Relaxed surfaces of Sc6Mg2O (Fm-3m)

Miller indices refer to the conventional cell with roughly a = 9.1 Å. A slab's termination, or an adsorbate's site, needn't be the most stable one. Unless it was free, the lattice is the bulk crystal's, which may come from another functional.

A (111) slab (8 Mg, 4 O and 24 Sc atoms, net moment 8.4 μB), relaxed in r2SCAN+rVV10:
36
Lattice="6.4153 0 0 0 11.1116 0 0 0 25.3761" pbc="T T F"
O 0 11.103 7.991
Sc 1.6 0.941 8.681
Sc 4.816 0.941 8.681
Sc 3.208 3.72 8.725
Sc 0 9.251 8.702
Mg 0 3.735 8.763
Sc 1.6 6.471 8.772
Sc 4.815 6.471 8.772
Mg 3.208 9.237 8.807
Mg 0 0.002 11.43
Sc 1.564 2.791 11.367
Sc 4.852 2.791 11.367
Sc 0 5.535 11.387
Mg 3.208 5.551 11.383
Sc 1.631 8.358 11.385
Sc 4.785 8.358 11.385
Sc 3.208 11.063 11.351
O 0 3.705 12.68
O 3.208 9.258 12.696
Mg 3.208 1.85 13.946
Sc 0 1.9 14.025
Sc 1.577 4.606 13.991
Sc 4.838 4.606 13.991
Mg 0 7.412 13.993
Sc 3.208 7.429 13.989
Sc 1.644 10.172 14.01
Sc 4.771 10.172 14.01
Mg 0 3.726 16.569
Sc 1.607 6.492 16.604
Sc 4.808 6.492 16.604
Mg 3.208 9.229 16.613
Sc 1.608 0.911 16.696
Sc 4.807 0.911 16.696
Sc 3.208 3.712 16.674
Sc 0 9.243 16.651
O 3.208 1.86 17.385

A (100) slab (6 Mg, 3 O and 18 Sc atoms, net moment 5.6 μB), relaxed in r2SCAN+rVV10 with the first 9 atoms held:
27
Lattice="6.4153 0 0 0 6.4153 0 0 0 26.2845" pbc="T T F"
Sc 1.635 1.635 11.986
Sc 4.781 1.635 11.986
O 3.208 3.208 11.986
Sc 1.635 4.781 11.986
Sc 4.781 4.781 11.986
Sc 3.208 3.208 14.211
Sc 0 0 14.298
Mg 3.208 0 14.254
Mg 0 3.208 14.254
O 0 0 7.36
Sc 1.553 1.553 7.526
Sc 4.863 1.553 7.526
Sc 1.553 4.863 7.526
Sc 4.863 4.863 7.526
Sc 0 0 9.706
Mg 3.208 0 9.72
Mg 0 3.208 9.72
Sc 3.208 3.208 9.704
O 0 0 16.5
Sc 1.58 1.58 16.558
Sc 4.835 1.58 16.558
Sc 1.58 4.835 16.558
Sc 4.835 4.835 16.558
Sc 0 0 18.665
Mg 3.208 0 18.694
Mg 0 3.208 18.694
Sc 3.208 3.208 18.736

A (331) slab (10 Mg, 5 O and 30 Sc atoms, net moment 10 μB), relaxed in r2SCAN+rVV10:
45
Lattice="6.4153 0 0 3.2076 13.9818 0 0 0 24.3265" pbc="T T F"
Mg 6.415 5.945 7.507
Sc 3.208 5.675 7.62
Sc 4.827 12.561 7.633
Sc 8.004 12.561 7.633
O 3.208 3.694 8.247
Sc 3.208 1.526 8.257
Mg 6.415 1.311 8.403
Sc 4.865 8.637 8.495
Sc 7.965 8.637 8.495
Sc 1.591 3.926 9.571
Sc 4.824 3.926 9.571
Mg 3.208 10.991 9.687
Sc 6.415 11.05 9.86
O 6.415 8.853 10.105
Sc 6.415 6.641 10.367
Sc 4.779 13.727 10.541
Sc 8.052 13.727 10.541
Mg 3.208 6.658 10.552
Mg 3.208 2.184 11.604
Sc 6.415 2.161 11.739
Sc 4.833 9.069 11.662
Sc 7.998 9.069 11.662
O 0 0 12.163
Sc 3.208 11.821 12.587
Sc 1.625 4.913 12.665
Sc 4.79 4.913 12.665
Mg 6.415 11.798 12.723
Sc 1.571 0.255 13.786
Sc 4.844 0.255 13.786
Mg 6.415 7.324 13.774
Sc 3.208 7.34 13.96
O 3.208 5.129 14.222
Sc 3.208 2.932 14.467
Mg 6.415 2.99 14.64
Sc 4.799 10.056 14.755
Sc 8.032 10.056 14.755
Sc 1.658 5.345 15.832
Sc 4.758 5.345 15.832
Mg 3.208 12.67 15.923
O 6.415 10.288 16.079
Sc 6.415 12.456 16.07
Sc 1.619 1.421 16.693
Sc 4.796 1.421 16.693
Sc 6.415 8.307 16.706
Mg 3.208 8.037 16.819

A (511) slab (12 Mg, 6 O and 36 Sc atoms, net moment 13.1 μB), relaxed in r2SCAN+rVV10 with the first 23 atoms held:
54
Lattice="6.4153 0 0 -3.2076 16.6674 0 0 0 24.9817" pbc="T T F"
Mg 0 2.469 10.506
Sc 3.208 2.457 10.548
Sc -1.573 10.833 10.514
Sc 1.573 10.833 10.514
O 0 12.346 10.942
Sc 0 5.568 11.336
Mg 3.208 5.556 11.379
Sc -1.573 13.86 11.37
Sc 1.573 13.86 11.37
Sc 1.635 0.338 12.26
Sc 4.781 0.338 12.26
Mg 0 8.642 12.252
Sc 3.208 8.63 12.294
O 3.208 1.852 12.688
Sc 1.635 3.365 13.116
Sc 4.781 3.365 13.116
Sc 0 11.741 13.082
Mg 3.208 11.729 13.125
Sc 1.635 6.512 14.006
Sc 4.781 6.512 14.006
Mg 0 14.815 13.998
Sc 3.208 14.804 14.04
O 3.208 8.025 14.434
O 0 0.498 7.861
Sc 1.608 1.654 7.907
Sc 4.808 1.654 7.907
Mg 0 9.903 8.028
Sc 3.208 9.88 8.003
Sc 1.574 4.634 8.813
Sc 4.841 4.635 8.813
Mg 3.208 12.895 8.903
Sc 0 12.956 8.888
O 0 6.105 9.242
Sc 3.208 16.01 9.507
Sc 1.586 7.639 9.571
Sc 4.829 7.639 9.571
Mg 0 16.078 9.649
Mg 0 1.24 14.833
Sc 3.208 1.258 14.877
Sc -1.64 9.568 14.917
Sc 1.64 9.568 14.917
Sc 0 4.314 15.787
Mg 3.208 4.334 15.768
Sc -1.624 12.734 15.822
Sc 1.624 12.734 15.822
O 3.208 14.264 16.138
Mg 0 7.441 16.492
Sc 3.208 7.418 16.496
Sc -1.63 15.761 16.546
Sc 1.63 15.761 16.546
Sc 1.596 2.074 17.362
Sc 4.82 2.074 17.362
Sc 0 10.483 17.416
Mg 3.208 10.476 17.39

A (111) slab (4 Mg, 2 O and 12 Sc atoms, net moment 3.9 μB), relaxed in r2SCAN+rVV10 with the first 9 atoms held:
18
Lattice="6.4153 0 0 -3.2076 5.5558 0 0 0 24.0919" pbc="T T F"
Mg 0 0 11.379
Sc -1.573 2.796 11.404
Sc 1.573 2.796 11.404
Sc 0 5.52 11.404
O 0 3.704 12.688
Sc 0 1.888 13.972
Mg 3.208 1.852 13.998
Sc -1.573 4.612 13.972
Sc 1.573 4.612 13.972
O 0 0 7.985
Sc 1.606 0.927 8.687
Sc 4.809 0.927 8.687
Sc 3.208 3.701 8.687
Mg 0 3.704 8.847
Sc 1.601 0.924 16.6
Sc 4.815 0.924 16.6
Mg 0 3.704 16.607
Sc 3.208 3.707 16.6

A (211) slab (12 Mg, 6 O and 36 Sc atoms, net moment 4 μB), relaxed in r2SCAN+rVV10:
54
Lattice="6.4153 0 0 0 15.7142 0 0 0 26.0473" pbc="T T F"
Sc 1.583 11.947 7.612
Sc 4.832 11.947 7.612
Mg 3.208 9.298 8.344
Mg 3.208 1.124 8.447
Sc 0 9.329 8.352
Sc 0 1.149 8.502
O 3.208 5.49 8.87
Sc 1.607 6.603 9.211
Sc 4.808 6.603 9.211
Sc 1.577 14.384 9.431
Sc 4.839 14.384 9.431
Sc 3.208 3.93 10.108
Mg 0 3.913 10.223
Mg 0 11.801 10.319
Sc 3.208 11.752 10.269
O 0 15.647 10.309
Sc 1.578 1.289 11.095
Sc 4.837 1.289 11.095
Sc 1.639 9.172 11.176
Sc 4.776 9.172 11.176
Sc 0 6.475 12.042
Mg 3.208 6.57 12.116
O 3.208 10.46 12.127
Sc 0 14.448 12.147
Mg 3.208 14.39 12.126
Sc 1.583 3.961 13.008
Sc 4.832 3.961 13.008
Sc 1.624 11.753 13.039
Sc 4.791 11.753 13.039
Mg 0 1.324 13.922
Sc 3.208 1.266 13.9
O 0 5.254 13.921
Mg 0 9.144 13.931
Sc 3.208 9.239 14.006
Sc 1.569 6.542 14.871
Sc 4.847 6.542 14.871
Sc 1.629 14.426 14.953
Sc 4.786 14.426 14.953
O 3.208 0.067 15.739
Mg 3.208 3.913 15.729
Sc 0 3.962 15.778
Mg 3.208 11.801 15.824
Sc 0 11.785 15.939
Sc 1.631 1.33 16.617
Sc 4.784 1.33 16.617
Sc 1.601 9.111 16.836
Sc 4.815 9.111 16.836
O 0 10.224 17.177
Sc 3.208 14.566 17.545
Mg 0 14.59 17.601
Mg 0 6.417 17.704
Sc 3.208 6.385 17.695
Sc 1.624 3.767 18.436
Sc 4.791 3.767 18.436

A (221) slab (14 Mg, 7 O and 42 Sc atoms, net moment 9.4 μB), relaxed in r2SCAN+rVV10:
63
Lattice="6.4153 0 0 0 19.2459 0 0 0 25.5139" pbc="T T F"
Mg 3.208 5.775 7.933
Sc 1.542 18.846 7.854
Sc 4.873 18.846 7.854
Sc 0 5.867 8.063
Sc 0 2.302 8.303
Mg 3.208 2.37 8.302
Sc 1.622 8.645 8.446
Sc 4.794 8.645 8.446
O 3.208 13.596 8.582
Mg 0 11.489 8.934
Sc 3.208 11.629 8.969
O 0 0.246 9.261
Sc 1.619 14.546 9.31
Sc 4.796 14.546 9.31
Mg 3.208 17.301 9.996
Sc 0 17.421 10.135
Sc 1.611 4.307 10.297
Sc 4.804 4.307 10.297
Sc 1.614 0.935 10.652
Sc 4.801 0.935 10.652
Sc 3.208 7.091 10.713
Mg 0 7.199 10.843
Sc 1.571 9.999 11.337
Sc 4.844 9.999 11.337
O 3.208 5.041 11.742
Sc 0 12.804 11.664
Mg 3.208 12.891 11.864
Sc 1.636 15.662 12.372
Sc 4.78 15.662 12.372
Mg 0 2.863 12.552
Sc 3.208 2.948 12.672
O 0 10.692 12.757
Sc 3.208 18.436 12.842
Mg 0 18.522 12.962
Sc 1.636 5.722 13.142
Sc 4.78 5.722 13.142
Mg 3.208 8.493 13.65
O 3.208 16.343 13.771
Sc 0 8.581 13.85
Sc 1.571 11.386 14.177
Sc 4.844 11.386 14.177
Mg 0 14.185 14.671
Sc 3.208 14.293 14.801
Sc 1.614 1.204 14.862
Sc 4.801 1.204 14.862
Sc 1.611 17.077 15.217
Sc 4.804 17.077 15.217
Sc 0 3.963 15.379
Mg 3.208 4.083 15.518
Sc 1.619 6.838 16.204
Sc 4.796 6.838 16.204
O 0 1.893 16.253
Sc 3.208 9.755 16.545
Mg 0 9.895 16.58
O 3.208 7.789 16.932
Sc 1.622 12.739 17.068
Sc 4.794 12.739 17.068
Mg 3.208 19.014 17.211
Sc 0 19.082 17.211
Sc 0 15.518 17.451
Mg 3.208 15.609 17.581
Sc 1.542 2.538 17.66
Sc 4.873 2.538 17.66

A (211) slab (12 Mg, 6 O and 36 Sc atoms, net moment 10.8 μB), relaxed in r2SCAN+rVV10 with the first 18 atoms held:
54
Lattice="6.4153 0 0 0 15.7142 0 0 0 25.1392" pbc="T T F"
Sc 1.573 6.522 11.154
Sc 4.842 6.522 11.154
Sc 1.635 14.43 11.19
Sc 4.781 14.43 11.19
O 3.208 0 12.098
Mg 3.208 3.929 12.098
Sc 0 3.954 12.062
Sc 0 11.76 12.133
Mg 3.208 11.786 12.098
Sc 1.635 1.284 13.006
Sc 4.781 1.284 13.006
Sc 1.573 9.192 13.042
Sc 4.842 9.192 13.042
Mg 0 6.548 13.95
O 0 10.476 13.95
Mg 0 14.405 13.95
Sc 3.208 14.43 13.914
Sc 3.208 6.522 13.985
Sc 1.583 1.407 7.606
Sc 4.832 1.407 7.606
Sc 1.699 9.243 7.576
Sc 4.716 9.243 7.576
Sc 0 6.473 8.405
Mg 3.208 6.57 8.394
Sc 0 14.513 8.371
Mg 3.208 14.487 8.369
O 3.208 10.472 8.483
Sc 1.629 11.771 9.305
Sc 4.786 11.771 9.305
Sc 1.577 3.959 9.352
Sc 4.838 3.959 9.352
Mg 0 9.159 10.249
Mg 0 1.337 10.28
Sc 3.208 1.312 10.253
O 0 5.239 10.259
Sc 3.208 9.178 10.285
Sc 1.629 3.952 14.908
Sc 4.787 3.952 14.908
Sc 1.574 11.77 14.916
Sc 4.842 11.77 14.916
Sc 0 9.217 15.747
Mg 3.208 1.295 15.761
O 3.208 5.245 15.77
Mg 3.208 9.143 15.766
Sc 0 1.337 15.919
Sc 1.646 6.532 16.694
Sc 4.77 6.532 16.694
Sc 1.613 14.38 16.829
Sc 4.803 14.38 16.829
O 0 15.484 17.146
Sc 3.208 3.966 17.51
Mg 0 4.084 17.549
Sc 3.208 11.673 17.619
Mg 0 11.777 17.572
